Relaxed structures: Bi(0001) on SrSnO3(001) (orthorhombic perovskite structure)

The metal film is strained to fit the substrate, and the learned potential PET-MAD placed it. DFT then relaxed the substrate's upper half and the film's two nearest planes, with the rest of the film rigid.

The substrate's slab alone (72 O, 24 Sn and 24 Sr atoms), relaxed in r2SCAN+rVV10:
120
Lattice="0 8.0662 0 -17.1396 0 0 0 0 33.8176" pbc="T T F"
O -12.556 0.073 5.5
O -6.843 0.073 5.5
O -1.13 0.073 5.5
O -12.555 3.951 5.5
O -6.842 3.951 5.5
O -1.129 3.951 5.5
O -14.554 6.045 6.089
O -8.841 6.045 6.089
O -3.128 6.045 6.089
Sr -11.437 6.045 6.175
Sr -5.724 6.045 6.175
Sr -0.01 6.045 6.175
Sr -17.112 2.012 6.402
Sr -11.399 2.012 6.402
Sr -5.686 2.012 6.402
Sn -14.158 4.079 6.592
Sn -8.444 4.079 6.592
Sn -2.731 4.079 6.592
Sn -14.158 8.012 6.592
Sn -8.445 8.012 6.592
Sn -2.732 8.012 6.592
O -14.539 2.013 6.692
O -8.826 2.013 6.692
O -3.112 2.013 6.692
O -15.941 4.247 7.628
O -10.228 4.247 7.628
O -4.515 4.247 7.628
O -15.942 7.845 7.628
O -10.229 7.845 7.628
O -4.516 7.845 7.628
O -13.149 4.28 8.316
O -7.436 4.28 8.316
O -1.723 4.28 8.316
O -13.149 7.815 8.317
O -7.436 7.815 8.317
O -1.723 7.815 8.317
O -11.534 2.014 8.949
O -5.821 2.014 8.949
O -0.108 2.014 8.949
Sn -17.121 0.004 9.339
Sn -11.408 0.004 9.339
Sn -5.695 0.004 9.339
Sn -17.121 4.025 9.338
Sn -11.408 4.025 9.338
Sn -5.695 4.025 9.338
Sr -14.151 2.015 9.396
Sr -8.438 2.015 9.396
Sr -2.725 2.015 9.396
Sr -14.459 6.046 9.419
Sr -8.746 6.046 9.419
Sr -3.033 6.046 9.419
O -17.012 6.048 9.71
O -11.299 6.048 9.71
O -5.586 6.048 9.71
O -15.523 0.286 10.606
O -9.81 0.286 10.606
O -4.097 0.286 10.606
O -15.523 3.747 10.606
O -9.81 3.747 10.606
O -4.097 3.747 10.606
O -12.648 0.27 11.027
O -6.935 0.27 11.027
O -1.222 0.27 11.027
O -12.648 3.758 11.027
O -6.935 3.758 11.027
O -1.222 3.758 11.027
O -14.165 6.048 11.883
O -8.451 6.048 11.883
O -2.738 6.048 11.883
Sr -17.004 2.015 12.21
Sr -11.291 2.015 12.21
Sr -5.578 2.015 12.21
Sr -11.606 6.048 12.175
Sr -5.893 6.048 12.175
Sr -0.18 6.048 12.175
Sn -14.268 0.002 12.265
Sn -8.555 0.002 12.265
Sn -2.842 0.002 12.265
Sn -14.268 4.027 12.266
Sn -8.555 4.027 12.266
Sn -2.842 4.027 12.266
O -14.396 2.015 12.651
O -8.683 2.015 12.651
O -2.97 2.015 12.651
O -16.01 4.28 13.284
O -10.297 4.28 13.284
O -4.584 4.28 13.284
O -16.011 7.816 13.284
O -10.297 7.816 13.284
O -4.584 7.816 13.284
O -13.095 4.252 13.982
O -7.382 4.252 13.982
O -1.668 4.252 13.982
O -13.095 7.844 13.982
O -7.382 7.844 13.982
O -1.669 7.844 13.982
O -11.688 2.015 14.905
O -5.974 2.015 14.905
O -0.261 2.015 14.905
Sn -17.02 4.082 15.008
Sn -11.307 4.082 15.008
Sn -5.594 4.082 15.008
Sn -17.02 8.014 15.007
Sn -11.307 8.014 15.007
Sn -5.594 8.014 15.007
Sr -14.259 2.015 15.199
Sr -8.546 2.015 15.199
Sr -2.833 2.015 15.199
Sr -14.298 6.048 15.44
Sr -8.585 6.048 15.44
Sr -2.871 6.048 15.44
O -11.7 6.048 15.517
O -5.987 6.048 15.517
O -0.273 6.048 15.517
O -15.42 0.078 16.102
O -9.706 0.078 16.102
O -3.993 0.078 16.102
O -15.419 3.952 16.102
O -9.706 3.952 16.102
O -3.993 3.952 16.102

The strained film alone (48 Bi atoms), relaxed in r2SCAN+rVV10:
48
Lattice="0 8.0662 0 -17.1396 0 0 0 0 33.8176" pbc="T T F"
Bi -13.434 3.928 18.21
Bi -9.149 3.928 18.21
Bi -4.864 3.928 18.21
Bi -0.579 3.928 18.21
Bi -15.576 7.961 18.21
Bi -11.291 7.961 18.21
Bi -7.006 7.961 18.21
Bi -2.722 7.961 18.21
Bi -13.434 1.294 19.843
Bi -9.149 1.294 19.843
Bi -4.864 1.294 19.843
Bi -0.579 1.294 19.843
Bi -15.576 5.327 19.843
Bi -11.291 5.327 19.843
Bi -7.006 5.327 19.843
Bi -2.721 5.327 19.843
Bi -15.573 2.883 22.391
Bi -11.288 2.883 22.391
Bi -7.003 2.883 22.391
Bi -2.718 2.883 22.391
Bi -13.43 6.916 22.391
Bi -9.146 6.916 22.391
Bi -4.861 6.916 22.391
Bi -0.576 6.916 22.391
Bi -15.573 0.194 24.004
Bi -11.288 0.194 24.004
Bi -7.003 0.194 24.004
Bi -2.718 0.194 24.004
Bi -13.43 4.227 24.004
Bi -9.146 4.227 24.004
Bi -4.861 4.227 24.004
Bi -0.576 4.227 24.004
Bi -13.43 1.539 26.402
Bi -9.146 1.539 26.402
Bi -4.861 1.539 26.402
Bi -0.576 1.539 26.402
Bi -15.573 5.572 26.402
Bi -11.288 5.572 26.402
Bi -7.003 5.572 26.402
Bi -2.718 5.572 26.402
Bi -15.573 2.883 28.015
Bi -11.288 2.883 28.015
Bi -7.003 2.883 28.015
Bi -2.718 2.883 28.015
Bi -13.43 6.916 28.015
Bi -9.146 6.916 28.015
Bi -4.861 6.916 28.015
Bi -0.576 6.916 28.015
